Relaxed structures from a DFT study of AlHMe2 adsorbed on fluorinated monoclinic HfO2(-111), with 18.3 F per nm²

They can include metastable forms and reference structures, such as a clean host or a free molecule. Learned potentials proposed many of the starting structures, and made any amorphous part.

A slab (AlC2F48H7Hf36O48), relaxed in r2SCAN+rVV10 with the first 48 atoms held:
142
Lattice="11.8704 0 0 -4.9449 11.0328 0 0 0 32" pbc="T T F"
F 9.338 1.95 5.002
F 3.736 5.632 5
F -1.868 9.308 5
F 0.893 5.012 5.549
F 6.496 1.331 5.55
F 7.156 8.689 5.55
F 2.478 2.905 5.79
F 8.741 6.584 5.793
F 3.136 10.257 5.793
F -0.059 2.375 5.91
F 6.208 6.051 5.912
F 0.603 9.726 5.913
F 7.902 3.656 6.112
F 2.297 7.333 6.113
F -3.308 11.009 6.113
F 10.588 0.273 6.436
F 4.982 3.952 6.436
F -0.624 7.63 6.437
O 4.238 0.622 6.831
Hf 9.644 2.478 6.787
O -1.368 4.301 6.831
Hf 4.039 6.155 6.787
O 4.898 7.978 6.832
Hf -1.566 9.832 6.787
Hf 6.326 0.195 7.047
Hf 0.721 3.875 7.045
Hf 6.986 7.552 7.046
Hf 3.796 2.488 7.232
Hf -1.809 6.166 7.234
Hf 4.457 9.844 7.234
F 8.348 0.873 7.5
F 2.743 4.551 7.499
F -2.862 8.229 7.502
Hf 0.484 0.349 7.714
Hf 6.749 4.027 7.713
Hf 1.143 7.705 7.713
F 1.806 2.053 7.871
O 5.873 2.157 7.941
F 8.072 5.729 7.873
O 0.267 5.835 7.941
F 2.467 9.407 7.875
O 6.533 9.512 7.942
O -0.677 2.062 8.205
O 5.588 5.74 8.205
O -0.017 9.419 8.206
O 8.494 3.226 8.455
O 2.889 6.904 8.455
O -2.716 10.583 8.455
O 3.811 2.915 9.183
O -1.789 6.587 9.177
O 4.474 10.276 9.165
O 6.597 0.207 9.489
O 1.014 3.893 9.515
O 7.264 7.556 9.48
O 0.213 0.256 9.817
O 6.472 3.931 9.821
O 0.878 7.6 9.818
Hf 5.492 1.983 10.129
Hf -0.117 5.657 10.112
Hf 6.17 9.328 10.085
O 4.209 0.415 10.277
Hf -0.281 2.327 10.304
O -1.401 4.1 10.25
Hf 5.981 5.993 10.295
O 4.865 7.78 10.252
Hf 0.367 9.669 10.286
Hf 8.53 3.47 10.514
O 4.025 5.366 10.543
Hf 2.938 7.158 10.484
O -1.58 9.035 10.515
Hf -2.684 10.816 10.509
O 9.646 1.688 10.55
Hf 8.35 0.138 10.707
Hf -2.847 7.48 10.731
Hf 2.779 3.779 10.751
O 1.769 1.845 10.999
O 8.033 5.527 10.978
O 2.425 9.206 10.982
O 7.255 1.91 11.334
O -3.975 9.25 11.33
O 1.65 5.586 11.381
O 5.081 10.204 11.626
O 4.412 2.829 11.695
O -1.146 6.54 11.67
O -0.217 2.663 12.346
O 6.027 6.3 12.331
O 0.383 9.874 12.342
O 8.901 3.729 12.613
O 3.247 7.367 12.601
O -2.349 11.006 12.583
O 3.032 10.974 12.843
F 0.126 0.101 12.901
O 2.375 3.615 12.94
F 6.434 3.759 12.947
O -3.238 7.309 12.858
Hf 1.495 1.743 13.08
Hf 7.75 5.455 13.064
F 0.815 7.391 13.148
Hf 2.132 9.132 13.071
F 5.575 1.187 13.34
F 6.151 8.605 13.303
F -0.05 5.018 13.492
Hf 2.059 5.629 13.53
Hf 5.086 10.65 13.563
Hf 4.508 3.286 13.734
Hf -1.214 6.995 13.676
Hf -3.69 9.31 13.712
Hf 7.583 1.913 13.759
O 4.071 5.203 13.798
O 9.682 1.506 13.874
Hf -1.381 3.351 14.046
Hf 4.884 7.03 14.045
O -1.635 8.89 13.96
Hf -0.747 10.675 14.026
F 3.319 1.668 14.219
F 3.91 9.145 14.343
F -2.406 5.476 14.375
F 0.375 2.188 14.685
F 6.583 5.799 14.68
F 1.03 9.572 14.688
F 2.755 7.015 14.898
F -2.986 10.823 14.874
F 5.995 2.795 15.02
F 8.435 3.334 14.954
F 6.4 10.256 15.003
F 7.555 0.712 15.236
F 8.011 8.153 15.21
F 1.685 4.709 15.312
F -0.271 6.82 15.334
H 3.778 3.493 15.531
F 4.442 0.11 15.841
F -1.042 3.85 15.839
F 5.214 7.529 15.829
Al 2.664 3.991 16.719
H 1.898 1.522 16.827
C 1.757 2.429 17.418
H 4.464 5.695 17.448
H 0.68 2.603 17.497
H 2.86 6.385 17.597
C 3.432 5.462 17.721
H 2.128 2.213 18.424
H 3.433 5.222 18.789

A slab (AlC2F48H7Hf36O48), relaxed in r2SCAN+rVV10 with the first 48 atoms held:
142
Lattice="11.8704 0 0 -4.9449 11.0328 0 0 0 32" pbc="T T F"
F 9.338 1.95 5.002
F 3.736 5.632 5
F -1.868 9.308 5
F 0.893 5.012 5.549
F 6.496 1.331 5.55
F 7.156 8.689 5.55
F 2.478 2.905 5.79
F 8.741 6.584 5.793
F 3.136 10.257 5.793
F -0.059 2.375 5.91
F 6.208 6.051 5.912
F 0.603 9.726 5.913
F 7.902 3.656 6.112
F 2.297 7.333 6.113
F -3.308 11.009 6.113
F 10.588 0.273 6.436
F 4.982 3.952 6.436
F -0.624 7.63 6.437
O 4.238 0.622 6.831
Hf 9.644 2.478 6.787
O -1.368 4.301 6.831
Hf 4.039 6.155 6.787
O 4.898 7.978 6.832
Hf -1.566 9.832 6.787
Hf 6.326 0.195 7.047
Hf 0.721 3.875 7.045
Hf 6.986 7.552 7.046
Hf 3.796 2.488 7.232
Hf -1.809 6.166 7.234
Hf 4.457 9.844 7.234
F 8.348 0.873 7.5
F 2.743 4.551 7.499
F -2.862 8.229 7.502
Hf 0.484 0.349 7.714
Hf 6.749 4.027 7.713
Hf 1.143 7.705 7.713
F 1.806 2.053 7.871
O 5.873 2.157 7.941
F 8.072 5.729 7.873
O 0.267 5.835 7.941
F 2.467 9.407 7.875
O 6.533 9.512 7.942
O -0.677 2.062 8.205
O 5.588 5.74 8.205
O -0.017 9.419 8.206
O 8.494 3.226 8.455
O 2.889 6.904 8.455
O -2.716 10.583 8.455
O 3.808 2.896 9.171
O -1.802 6.601 9.171
O 4.476 10.247 9.188
O 6.591 0.187 9.53
O 0.989 3.888 9.473
O 7.259 7.54 9.512
O 0.208 0.241 9.823
O 6.474 3.909 9.814
O 0.875 7.616 9.816
Hf 5.505 1.94 10.081
Hf -0.124 5.663 10.094
Hf 6.147 9.319 10.095
O -1.405 4.101 10.243
O 4.192 0.415 10.296
Hf -0.323 2.315 10.288
Hf 5.974 5.963 10.298
O 4.87 7.739 10.29
Hf 0.387 9.671 10.322
O 9.626 1.685 10.382
Hf 8.544 3.444 10.472
O 4.01 5.35 10.525
Hf 2.923 7.163 10.508
Hf -2.691 10.81 10.506
O -1.574 9.034 10.555
Hf 2.734 3.799 10.678
Hf -2.863 7.469 10.748
Hf 8.408 0.114 10.866
O 1.734 1.867 10.983
O 8.037 5.482 11.012
O 2.397 9.169 11.112
O 1.621 5.584 11.337
O 7.198 1.889 11.369
O -3.954 9.257 11.357
O 4.436 2.857 11.648
O -1.209 6.486 11.643
O 5.049 10.085 11.661
O -0.313 2.609 12.381
O 5.996 6.111 12.358
O 0.39 9.989 12.403
O 2.627 0.096 12.612
O 8.92 3.581 12.585
O 3.287 7.27 12.639
O 2.38 3.644 12.843
F 0.138 0.125 12.861
O 8.581 7.249 12.889
Hf 1.431 1.803 13.05
F 0.699 7.395 12.961
Hf 7.753 5.341 13.097
F 6.388 3.673 13.184
Hf 2.099 9.002 13.24
F 6.235 8.504 13.307
O 2.891 10.828 13.252
Hf 7.805 1.864 13.426
F 5.501 1.356 13.534
F -0.086 4.998 13.483
Hf 4.373 3.303 13.567
Hf 1.983 5.653 13.595
Hf -1.263 6.973 13.623
Hf 5.028 10.736 13.55
Hf -3.707 9.293 13.749
O -1.63 8.897 13.791
Hf -0.776 10.689 13.949
O 4.005 5.19 13.993
Hf 4.934 6.994 14.001
Hf -1.409 3.314 14.181
O 9.669 1.493 14.391
F 3.182 1.839 14.374
F -2.377 5.411 14.352
F 4.063 9.034 14.352
F 0.414 2.269 14.732
F 6.682 5.931 14.708
F 8.215 3.479 14.824
F 2.29 7.341 14.784
F 0.841 9.585 14.792
F 6.558 10.251 14.92
F -2.754 10.701 14.976
F 1.739 4.712 15.231
F -0.32 6.864 15.288
F 8.131 8.153 15.271
F 7.152 1.186 15.462
F 5.224 3.023 15.515
F 4.645 0.462 15.89
F 4.863 7.156 15.884
F -1.142 3.845 15.971
Al 5.813 1.645 16.451
H 2.454 1.548 17.076
H 1.331 2.909 17.273
H 3.067 3.223 17.262
C 2.3 2.51 17.563
C 6.062 1.876 18.326
H 6.744 2.705 18.529
H 2.336 2.377 18.643
H 6.489 0.982 18.785
H 5.12 2.091 18.833
